Relaxed structures: F-43m SiC(110) on F-43m BAs(110)

4 cells of SiC(110) on 3 of BAs(110), with [1-10] along [1-1-2]; the film is strained by −4.8% and −4.8% in the plane and +1.8% along its normal. The learned potential PET-MAD placed the film on the substrate, for up to three pairs of terminations. DFT then relaxed up to 6 Å on each side of the interface, with the rest of the substrate held and the rest of the film rigid, and the same atoms of each slab alone.

The strained slab of F-43m SiC(110) alone (48 C and 48 Si atoms), relaxed in r2SCAN+rVV10:
96
Lattice="3.3803 4.7805 0 -6.7606 4.7805 0 0 0 30.72" pbc="T T F"
C -0.398 0.333 6.664
C -3.778 2.723 6.664
C 1.292 2.723 6.664
C -2.089 5.113 6.664
Si -2.193 3.395 6.937
Si -5.573 5.785 6.937
Si -0.503 5.785 6.937
Si -3.883 8.175 6.937
Si -1.182 0.887 8.251
C -1.207 2.696 8.302
Si -4.562 3.277 8.25
Si 0.508 3.277 8.25
C -4.586 5.087 8.302
C 0.485 5.087 8.303
Si -2.872 5.668 8.25
C -2.896 7.478 8.302
C -0.376 0.317 9.862
C -3.757 2.707 9.863
C 1.313 2.709 9.862
Si -2.034 3.281 9.888
C -2.068 5.098 9.862
Si -5.414 5.673 9.888
Si -0.345 5.671 9.888
Si -3.724 8.062 9.888
Si -1.182 0.887 11.437
C -1.215 2.702 11.446
Si -4.563 3.278 11.438
Si 0.507 3.277 11.438
C -4.595 5.093 11.445
C 0.476 5.093 11.446
Si -2.873 5.668 11.438
C -2.904 7.483 11.446
C -0.372 0.315 13.012
C -3.752 2.705 13.012
C 1.318 2.705 13.012
Si -2.03 3.28 13.012
C -2.062 5.095 13.012
Si -5.411 5.67 13.012
Si -0.34 5.67 13.012
Si -3.721 8.06 13.012
Si -1.185 0.889 14.578
C -1.217 2.705 14.578
Si -4.566 3.28 14.578
Si 0.505 3.28 14.578
C -4.597 5.095 14.578
C 0.473 5.095 14.578
Si -2.876 5.67 14.578
C -2.907 7.486 14.578
C -0.372 0.315 16.143
C -3.752 2.705 16.143
C 1.318 2.705 16.143
Si -2.03 3.28 16.143
C -2.062 5.095 16.143
Si -5.411 5.67 16.143
Si -0.34 5.67 16.143
Si -3.721 8.06 16.143
Si -1.185 0.889 17.709
C -1.217 2.705 17.709
Si -4.566 3.28 17.709
Si 0.505 3.28 17.709
C -4.597 5.095 17.709
C 0.473 5.095 17.709
Si -2.876 5.67 17.709
C -2.907 7.486 17.709
C -0.371 0.313 19.267
C -3.751 2.704 19.267
C 1.319 2.704 19.267
Si -2.03 3.279 19.276
C -2.061 5.094 19.267
Si -5.41 5.669 19.276
Si -0.339 5.669 19.276
Si -3.72 8.059 19.276
Si -1.189 0.891 20.819
C -1.222 2.708 20.845
Si -4.569 3.281 20.819
Si 0.501 3.281 20.819
C -4.602 5.098 20.845
C 0.468 5.098 20.845
Si -2.879 5.671 20.819
C -2.912 7.488 20.845
C -0.36 0.306 22.396
C -3.74 2.696 22.396
C 1.33 2.696 22.396
C -2.05 5.086 22.396
Si -2.026 3.277 22.45
Si -5.406 5.667 22.45
Si -0.336 5.667 22.45
Si -3.716 8.057 22.45
Si -1.358 1.012 23.757
Si -4.739 3.402 23.757
Si 0.332 3.402 23.757
Si -3.048 5.792 23.757
C -1.232 2.715 24.027
C -4.612 5.105 24.027
C 0.458 5.105 24.027
C -2.922 7.495 24.027
